Relaxed crystal structures

Li2ZnTi3O8 (R3m), relaxed in r2SCAN:
{"group": "R3m", "cell": {"a": 5.928, "c": 14.297}, "sites": [["Li", "3a", 0, 0, 0], ["Li", "3a", 0, 0, 0.3824], ["Zn", "3a", 0, 0, 0.6169], ["Ti", "9b", 0.1695, 0.8305, 0.8328], ["O", "3a", 0, 0, 0.2416], ["O", "3a", 0, 0, 0.7583], ["O", "9b", 0.1528, 0.8472, 0.0969], ["O", "9b", 0.1804, 0.8196, 0.5744]]}

Li3AgCr2O8 (C2/m), relaxed in r2SCAN:
{"group": "C2/m", "cell": {"a": 8.688, "b": 5.902, "c": 6.316, "beta": 89.61}, "sites": [["Ag", "2a", 0, 0, 0], ["Li", "2c", 0, 0, 0.5], ["Li", "4i", 0.6628, 0, 0.2593], ["Cr", "4i", 0.3614, 0, 0.2582], ["O", "4i", 0.2665, 0, 0.034], ["O", "4i", 0.2419, 0, 0.4599], ["O", "8j", 0.4772, 0.2226, 0.2677]]}

Li4MnVO8 (F-43m), relaxed in r2SCAN:
{"group": "F-43m", "cell": {"a": 8.216}, "sites": [["V", "4a", 0, 0, 0], ["Mn", "4c", 0.25, 0.25, 0.25], ["Li", "16e", 0.6365, 0.6365, 0.6365], ["O", "16e", 0.8792, 0.8792, 0.8792], ["O", "16e", 0.3627, 0.3627, 0.3627]]}

Li3AgCr2O8 (C2), relaxed in r2SCAN:
{"group": "I2", "cell": {"a": 7.061, "b": 6.666, "c": 7.208, "beta": 94.02}, "sites": [["Ag", "2a", 0, 0.157, 0], ["Li", "2b", 0, 0.9381, 0.5], ["Li", "4c", 0.7593, 0.3352, 0.6001], ["Cr", "4c", 0.8951, 0.6001, 0.2401], ["O", "4c", 0.0316, 0.4031, 0.2248], ["O", "4c", 0.0229, 0.8083, 0.2391], ["O", "4c", 0.7899, 0.5829, 0.4366], ["O", "4c", 0.7337, 0.6034, 0.0634]]}

Li3AgCr2O8 (P-3), no spin, relaxed in r2SCAN:
{"group": "P-3", "cell": {"a": 5.18, "c": 6.886}, "sites": [["Li", "1a", 0, 0, 0], ["Ag", "1b", 0, 0, 0.5], ["Li", "2d", "1/3", "2/3", 0.7776], ["Cr", "2d", "1/3", "2/3", 0.263], ["O", "2d", "1/3", "2/3", 0.499], ["O", "6g", 0.3027, 0.3516, 0.1857]]}

LiAgCrO4 (I-4), no spin, relaxed in r2SCAN:
{"group": "I-4", "cell": {"a": 4.852, "c": 8.261}, "sites": [["Cr", "2a", 0, 0, 0], ["Ag", "2b", 0, 0, 0.5], ["Li", "2c", 0, 0.5, 0.25], ["O", "8g", 0.1628, 0.2261, 0.114]]}

Li3AgCr2O8 (P-1), relaxed in r2SCAN:
{"group": "P-1", "cell": {"a": 5.059, "b": 5.187, "c": 7.073, "alpha": 93.48, "beta": 94.21, "gamma": 114.97}, "sites": [["Li", "1a", 0, 0, 0], ["Li", "2i", 0.3095, 0.6801, 0.2378], ["Ag", "1b", 0, 0, 0.5], ["Cr", "2i", 0.3207, 0.6752, 0.7329], ["O", "2i", 0.0476, 0.6799, 0.8438], ["O", "2i", 0.2698, 0.7306, 0.5101], ["O", "2i", 0.3248, 0.3596, 0.7458], ["O", "2i", 0.3661, 0.0665, 0.1728]]}

Li3AgCr2O8 (P-4), no spin, relaxed in r2SCAN:
{"group": "P-4", "cell": {"a": 4.371, "c": 9.769}, "sites": [["Ag", "1a", 0, 0, 0], ["Li", "1d", 0.5, 0.5, 0.5], ["Cr", "2g", 0, 0.5, 0.2722], ["Li", "2g", 0, 0.5, 0.727], ["O", "4h", 0.2056, 0.2681, 0.1761], ["O", "4h", 0.2339, 0.7007, 0.3684]]}

Li3AgCr2O8 (P-4), relaxed in r2SCAN:
{"group": "P-4", "cell": {"a": 4.371, "c": 9.768}, "sites": [["Ag", "1a", 0, 0, 0], ["Li", "1d", 0.5, 0.5, 0.5], ["Cr", "2g", 0, 0.5, 0.2722], ["Li", "2g", 0, 0.5, 0.7269], ["O", "4h", 0.2056, 0.2681, 0.1761], ["O", "4h", 0.2339, 0.7007, 0.3684]]}

CsLiCrO4 (F-43m), relaxed in r2SCAN:
{"group": "F-43m", "cell": {"a": 8.113}, "sites": [["Cr", "4a", 0, 0, 0], ["Li", "4c", 0.25, 0.25, 0.25], ["Cs", "4b", 0.5, 0.5, 0.5], ["O", "16e", 0.1165, 0.1165, 0.1165]]}
